Relaxed surfaces of MgBeSiO4 (Pnma)

Miller indices refer to the conventional cell with roughly a = 9.2 Å, b = 5.7 Å, c = 5.3 Å. A slab's termination, or an adsorbate's site, needn't be the most stable one. Unless it was free, the lattice is the bulk crystal's, which may come from another functional.

A (001) slab (8 Be, 8 Mg, 32 O and 8 Si atoms), relaxed in r2SCAN:
56
Lattice="5.6633 0 0 0 9.2115 0 0 0 25.3354" pbc="T T F"
O 1.416 5.48 7.24
Be 1.416 3.931 7.435
O 0.013 3.252 7.665
O 2.819 3.252 7.665
Si 4.248 2.921 8.279
O 4.248 1.201 8.524
Si 1.416 6.23 8.625
O 1.416 7.919 8.562
Mg 2.882 9.069 9.022
Mg 5.614 9.069 9.022
O 0.092 5.784 9.504
O 2.74 5.784 9.504
Be 4.248 6.244 9.689
O 4.248 7.9 9.887
O 4.248 3.294 10.001
Be 4.248 1.718 10.231
O 0.067 1.065 10.546
O 2.764 1.065 10.546
Si 1.416 1.592 11.248
O 1.416 3.232 11.18
Mg 0.002 4.609 11.203
Mg 2.829 4.609 11.203
O 4.248 5.972 11.502
Si 4.248 7.609 11.558
O 2.911 8.189 12.225
O 5.584 8.189 12.225
O 1.416 5.964 12.444
Be 1.416 7.613 12.391
O 1.416 1.358 12.891
Be 1.416 3.007 12.945
O 2.911 3.583 13.11
O 5.584 3.583 13.11
O 4.248 1.366 13.833
Si 4.248 3.003 13.777
Mg 0.002 0.003 14.133
Mg 2.829 0.003 14.133
Si 1.416 6.198 14.087
O 1.416 7.838 14.155
O 0.067 5.671 14.789
O 2.764 5.671 14.789
Be 4.248 6.324 15.105
O 4.248 7.899 15.335
O 4.248 3.294 15.448
Be 4.248 1.638 15.646
O 0.092 1.179 15.831
O 2.74 1.179 15.831
Mg 2.882 4.463 16.314
Mg 5.614 4.463 16.314
Si 1.416 1.624 16.711
O 1.416 3.313 16.773
O 4.248 5.807 16.812
Si 4.248 7.527 17.056
O 0.013 7.857 17.67
O 2.819 7.857 17.67
Be 1.416 8.537 17.901
O 1.416 0.874 18.095

A (210) slab (12 Be, 12 Mg, 48 O and 12 Si atoms), relaxed in r2SCAN:
84
Lattice="5.3042 0 0 0 14.5995 0 0 0 25.0398" pbc="T T F"
Be 4.049 1.188 7.015
O 3.733 2.61 7.151
O 4.457 14.425 7.215
O 4.728 10.61 7.268
Mg 4.291 12.519 7.4
Be 0.333 9.42 7.911
O 4.299 8.559 8.201
O 2.684 11.735 8.161
O 5.088 4.701 8.322
Si 3.404 10.111 8.251
Si 4.53 3.187 8.44
O 1.868 9.361 8.444
Mg 3.895 6.706 8.794
O 0.255 1.985 8.867
Mg 0.101 0.009 9.003
O 0.065 12.586 9.065
O 2.454 5.381 9.161
Be 0.837 5.299 9.342
Be 1.769 12.392 9.265
O 1.955 14.073 9.675
O 0.359 6.733 9.791
O 3.601 3.139 9.874
O 4.031 10.412 9.893
Si 2.633 4.358 10.424
Si 5.114 11.585 10.352
Mg 2.364 9.263 10.614
O 1.436 11.324 10.588
O 1.03 4.105 10.722
O 4.249 0.295 10.842
Mg 0.032 2.174 10.821
O 3.528 7.545 10.937
Si 2.584 0.167 10.99
Si 5.18 7.469 11.125
O 0.536 8.895 11.439
O 1.903 1.546 11.486
O 4.442 12.319 11.607
O 3.406 4.983 11.692
Be 4.295 13.812 12.128
Be 3.488 6.479 12.197
O 2.516 13.703 12.254
O 5.289 6.465 12.418
Mg 2.597 11.641 12.425
Mg 5.249 4.447 12.615
O 2.637 9.622 12.622
O 5.168 2.384 12.786
Be 0.836 9.608 12.843
Be 1.643 2.275 12.912
O 0.754 11.104 13.347
O 1.79 3.768 13.432
O 3.188 7.193 13.601
O 4.555 14.541 13.554
Si 2.528 8.618 13.915
Si 5.236 1.321 14.05
O 0.876 8.542 14.103
O 1.597 1.193 14.198
Mg 2.685 13.913 14.219
O 3.682 11.982 14.318
Mg 5.016 6.824 14.425
O 4.088 4.763 14.452
Si 5.285 11.73 14.616
Si 2.462 4.502 14.688
O 1.379 5.675 15.147
O 3.011 9.354 15.249
O 0.949 12.948 15.166
O 4.607 2.015 15.365
Be 3.489 10.788 15.698
Be 4.421 3.695 15.775
O 5.106 10.706 15.879
Mg 2.753 1.479 16.037
O 2.717 3.501 15.975
Mg 1.243 9.381 16.245
O 2.907 14.102 16.173
O 4.52 6.726 16.596
Si 1.878 12.901 16.6
O 2.436 11.386 16.718
Si 0.752 5.977 16.789
O 1.647 7.528 16.839
O 0.032 4.353 16.878
Be 2.985 6.667 17.129
Mg 1.638 3.568 17.64
O 1.805 1.662 17.825
O 2.076 5.478 17.772
O 1.081 13.477 17.889
Be 1.397 0.299 18.025

A (100) slab (16 Be, 16 Mg, 64 O and 16 Si atoms), relaxed in r2SCAN:
112
Lattice="5.6633 0 0 0 10.6084 0 0 0 32.743" pbc="T T F"
Mg 2.774 0.462 7.938
Mg 0.058 5.766 7.938
O 3.015 2.836 8.092
O 0.283 3.719 8.06
O 5.48 8.14 8.092
O 2.549 9.023 8.06
O 1.15 1.211 8.539
O 1.682 6.515 8.539
O 4.054 5.241 8.633
O 4.441 10.545 8.633
Si 1.482 2.817 8.682
Be 4.265 3.646 8.654
Si 1.349 8.121 8.682
Be 4.23 8.95 8.654
Be 1.284 1.085 10.146
Be 1.548 6.389 10.146
Si 4.272 0.024 10.264
O 1.429 2.874 10.346
Si 4.223 5.329 10.264
O 1.403 8.178 10.346
O 4.258 3.678 10.495
O 4.237 8.983 10.495
O 2.851 0.774 10.58
O 5.644 6.078 10.58
O 5.526 0.865 10.844
O 2.969 6.169 10.844
Mg 2.855 2.602 11.737
Mg 5.64 7.906 11.737
Mg 5.661 2.705 11.771
Mg 2.834 8.009 11.771
O 2.706 4.414 12.796
O 0.014 4.509 12.783
O 0.125 9.719 12.796
O 2.818 9.813 12.783
O 1.441 1.53 13.071
O 1.391 6.834 13.071
O 4.252 2.506 13.179
O 4.243 7.81 13.179
Si 1.384 5.175 13.309
Si 1.448 10.479 13.309
Be 4.2 4.261 13.404
Be 4.295 9.565 13.404
Be 1.441 1.614 14.734
Be 1.391 6.918 14.734
Si 4.262 2.522 14.829
Si 4.233 7.826 14.829
O 1.395 5.159 14.962
O 1.436 10.463 14.962
O 4.234 4.182 15.058
O 4.261 9.486 15.058
O 5.615 1.813 15.34
O 2.88 7.117 15.34
O 2.926 1.795 15.354
O 5.569 7.1 15.354
Mg 0.016 0.002 16.366
Mg 2.816 5.306 16.366
Mg 5.647 5.302 16.377
Mg 2.848 10.606 16.377
O 0.048 3.491 17.403
O 2.737 3.509 17.389
O 0.094 8.813 17.389
O 2.784 8.796 17.403
O 1.43 1.122 17.685
O 1.402 6.426 17.685
O 4.268 0.146 17.781
O 4.227 5.45 17.781
Si 1.401 2.782 17.914
Si 1.43 8.086 17.914
Be 4.222 3.69 18.009
Be 4.273 8.994 18.009
Be 1.463 1.043 19.339
Be 1.369 6.347 19.339
Si 4.28 0.13 19.434
Si 4.215 5.434 19.434
O 1.412 2.798 19.564
O 1.42 8.102 19.564
O 4.222 3.775 19.672
O 4.273 9.079 19.672
O 2.957 0.89 19.947
O 5.538 6.194 19.947
O 5.65 0.795 19.96
O 2.845 6.099 19.96
Mg 0.003 2.6 20.972
Mg 2.808 2.703 21.006
Mg 2.829 7.904 20.972
Mg 0.023 8.007 21.006
O 0.137 4.439 21.899
O 2.695 9.743 21.899
O 1.406 1.626 22.248
O 2.812 4.53 22.163
O 1.426 6.93 22.248
O 0.02 9.834 22.163
O 4.235 2.43 22.397
O 4.26 7.734 22.397
Si 1.391 5.28 22.479
Si 1.441 10.584 22.479
Be 4.38 4.22 22.598
Be 4.115 9.524 22.598
O 1.609 0.063 24.11
Be 1.399 1.658 24.089
Si 4.181 2.487 24.061
O 1.223 5.367 24.11
Be 1.433 6.962 24.089
Si 4.314 7.791 24.061
O 4.514 4.093 24.204
O 3.981 9.397 24.204
O 5.38 1.586 24.683
O 2.648 2.468 24.651
O 3.115 6.89 24.683
O 0.183 7.772 24.651
Mg 2.89 4.842 24.805
Mg 5.605 10.146 24.805

A (101) slab (12 Be, 12 Mg, 48 O and 12 Si atoms), relaxed in r2SCAN:
84
Lattice="5.6633 0 0 0 10.6295 0 0 0 29.4454" pbc="T T F"
O 1.416 8.538 7.47
Be 1.416 10.028 7.651
O 0.223 0.349 8.158
O 2.609 0.349 8.158
Si 1.416 1.382 8.613
O 1.416 2.98 8.685
Si 1.416 7.791 8.873
O 0.066 6.822 9.098
O 2.766 6.822 9.098
Be 4.248 7.387 9.452
O 1.416 8.921 10.062
Mg 0.007 10.359 10.247
Mg 2.824 10.359 10.247
O 1.416 1.188 10.301
Be 1.416 2.79 10.31
O 4.248 8.764 10.398
Mg 0.039 5.358 10.46
Mg 2.792 5.358 10.46
O 4.248 1.132 10.705
O 2.898 3.468 10.873
O 5.597 3.468 10.873
O 4.248 6.341 11.151
Si 4.248 2.642 11.332
O 1.416 5.897 11.783
Si 4.248 7.854 11.797
Be 4.248 0.625 12.365
O 0.021 10.543 12.36
O 2.81 10.543 12.36
Be 1.416 7.428 12.489
O 2.904 7.972 12.666
O 5.591 7.972 12.666
O 4.248 2.173 12.959
Si 1.416 0.058 13.141
Si 1.416 5.273 13.356
O 0.073 4.437 13.6
O 2.759 4.437 13.6
O 1.416 1.509 13.952
Be 4.248 4.878 14.089
O 1.416 6.682 14.173
O 1.416 9.674 14.493
Mg 0 2.668 14.723
Mg 2.832 2.668 14.723
Mg 0 7.983 14.723
Mg 2.832 7.983 14.723
O 4.248 6.292 14.953
O 4.248 9.283 15.272
Be 1.416 0.458 15.356
O 4.248 3.827 15.493
O 2.904 0.899 15.846
O 5.591 0.899 15.846
Si 4.248 0.063 16.089
Si 4.248 5.278 16.305
O 1.416 3.163 16.487
O 0.073 7.993 16.779
O 2.759 7.993 16.779
Be 4.248 8.537 16.956
Be 1.416 4.711 17.081
O 2.853 5.422 17.085
O 5.642 5.422 17.085
Si 1.416 8.111 17.649
O 4.248 10.068 17.663
Si 1.416 2.694 18.113
O 1.416 9.624 18.295
O 0.066 1.868 18.572
O 2.766 1.868 18.572
O 1.416 4.204 18.74
O 1.416 7.201 19.047
Mg 2.871 10.608 18.985
Mg 5.624 10.608 18.985
Be 4.248 2.546 19.136
O 4.248 4.147 19.144
Mg 2.839 5.607 19.199
Mg 5.656 5.607 19.199
O 4.248 7.045 19.383
Be 1.416 8.578 19.994
O 2.897 9.143 20.347
O 5.598 9.143 20.347
Si 4.248 8.174 20.573
O 4.248 2.356 20.761
Si 4.248 3.954 20.832
O 3.054 4.987 21.288
O 5.441 4.987 21.288
Be 4.248 5.937 21.795
O 4.248 7.427 21.975
